Relaxed crystal structures

Sr2Mg16In (Cm), relaxed in r2SCAN:
{"group": "Cm", "cell": {"a": 11.855, "b": 10.42, "c": 7.914, "beta": 99.57}, "sites": [["Sr", "2a", 0.335, 0, 0.665], ["Sr", "2a", 0.6579, 0, 0.3384], ["Mg", "2a", 0.0932, 0, 0.9026], ["Mg", "2a", 0.896, 0, 0.0984], ["Mg", "4b", -0.0049, 0.2969, 0.0023], ["Mg", "4b", 0.1429, 0.1485, 0.2972], ["Mg", "4b", 0.8493, 0.1478, 0.708], ["Mg", "2a", -0.0049, 0, 0.501], ["Mg", "4b", 0.2452, 0.2508, 0.0015], ["In", "2a", 0.6457, 0, 0.8412], ["Mg", "2a", 0.3417, 0, 0.1602], ["Mg", "4b", 0.3981, 0.2494, 0.349], ["Mg", "4b", 0.5923, 0.2476, 0.6533]]}

Mg3HfIr4 (Im-3m), relaxed in r2SCAN:
{"group": "Im-3m", "cell": {"a": 6.257}, "sites": [["Hf", "2a", 0, 0, 0], ["Mg", "6b", 0, 0.5, 0.5], ["Ir", "8c", 0.25, 0.25, 0.25]]}

Mg7Pd2Ga2 (C2/m), relaxed in r2SCAN:
{"group": "C2/m", "cell": {"a": 8.044, "b": 4.677, "c": 10.875, "beta": 103.78}, "sites": [["Mg", "2a", 0, 0, 0], ["Pd", "4i", 0.3616, 0, 0.0901], ["Mg", "4i", 0.7189, 0, 0.1598], ["Ga", "4i", 0.0905, 0, 0.2729], ["Mg", "4i", 0.4473, 0, 0.3424], ["Mg", "4i", 0.8186, 0, 0.4562]]}
